Relaxed crystal structures

Hf5NbC6 (C2/m), relaxed in r2SCAN:
{"group": "C2/m", "cell": {"a": 5.646, "b": 9.778, "c": 5.647, "beta": 109.47}, "sites": [["Hf", "2a", 0, 0, 0], ["Hf", "4g", 0, 0.3333, 0], ["Hf", "4h", 0, 0.1665, 0.5], ["Nb", "2d", 0, 0.5, 0.5], ["C", "4i", 0.2533, 0, 0.7476], ["C", "8j", 0.247, 0.3353, 0.747]]}

HfIrZn (Cmcm), relaxed in r2SCAN:
{"group": "Cmcm", "cell": {"a": 4.207, "b": 9.242, "c": 5.162}, "sites": [["Hf", "4c", 0, 0.2849, 0.25], ["Ir", "4c", 0, 0.6004, 0.25], ["Zn", "4a", 0, 0, 0]]}

Hf3RuRh4 (Pbam), relaxed in r2SCAN:
{"group": "Pbam", "cell": {"a": 5.551, "b": 10.695, "c": 4.338}, "sites": [["Hf", "2a", 0, 0, 0], ["Hf", "4h", 0.1449, 0.3568, 0.5], ["Ru", "2c", 0, 0.5, 0], ["Rh", "4g", 0.123, 0.7596, 0], ["Rh", "4h", 0.1756, 0.1075, 0.5]]}

Hf3RuRh4 (Pbam), relaxed in PBEsol:
{"group": "Pbam", "cell": {"a": 5.516, "b": 10.675, "c": 4.296}, "sites": [["Hf", "2a", 0, 0, 0], ["Hf", "4h", 0.1482, 0.3571, 0.5], ["Ru", "2c", 0, 0.5, 0], ["Rh", "4g", 0.1153, 0.7576, 0], ["Rh", "4h", 0.1764, 0.1082, 0.5]]}

Hf3TiC4 (Pm-3m), relaxed in r2SCAN:
{"group": "Pm-3m", "cell": {"a": 4.575}, "sites": [["Hf", "3c", 0, 0.5, 0.5], ["Ti", "1a", 0, 0, 0], ["C", "1b", 0.5, 0.5, 0.5], ["C", "3d", 0.5, 0, 0]]}

Hf3TiC4 (Cmmm), relaxed in r2SCAN:
{"group": "Cmmm", "cell": {"a": 9.137, "b": 6.462, "c": 3.235}, "sites": [["Ti", "2a", 0, 0, 0], ["Hf", "2b", 0.5, 0, 0], ["Hf", "4f", 0.25, 0.25, 0.5], ["C", "4g", 0.2465, 0, 0], ["C", "4j", 0, 0.2429, 0.5]]}

Hf4CoAg (P4/mmm), relaxed in r2SCAN:
{"group": "P4/mmm", "cell": {"a": 3.176, "c": 11.377}, "sites": [["Hf", "2g", 0, 0, 0.3241], ["Hf", "2h", 0.5, 0.5, 0.1413], ["Co", "1a", 0, 0, 0], ["Ag", "1d", 0.5, 0.5, 0.5]]}

Hf4NbSn3 (I4/mcm), relaxed in r2SCAN:
{"group": "I4/mcm", "cell": {"a": 11.036, "c": 5.564}, "sites": [["Hf", "16k", 0.077, 0.2253, 0], ["Nb", "4b", 0, 0.5, 0.25], ["Sn", "4a", 0, 0, 0.25], ["Sn", "8h", 0.1627, 0.6627, 0]]}

Hf4NbSn3 (P-31m), relaxed in r2SCAN:
{"group": "P-31m", "cell": {"a": 8.358, "c": 5.639}, "sites": [["Nb", "2c", "1/3", "2/3", 0], ["Hf", "2d", "1/3", "2/3", 0.5], ["Hf", "6k", 0.2446, 0, 0.246], ["Sn", "6k", 0.6053, 0, 0.2455]]}

Hf4CoAg (F-43m), relaxed in r2SCAN:
{"group": "F-43m", "cell": {"a": 12.266}, "sites": [["Hf", "24g", 0.5625, 0.25, 0.25], ["Hf", "24f", 0.1862, 0, 0], ["Hf", "16e", 0.3544, 0.3544, 0.3544], ["Co", "16e", 0.1441, 0.1441, 0.1441], ["Ag", "16e", 0.5852, 0.5852, 0.5852]]}

HfIrZn (Pnma), relaxed in r2SCAN:
{"group": "Pnma", "cell": {"a": 6.357, "b": 3.919, "c": 8.088}, "sites": [["Hf", "4c", 0.0571, 0.25, 0.6693], ["Zn", "4c", 0.1253, 0.25, 0.0481], ["Ir", "4c", 0.2305, 0.25, 0.3576]]}
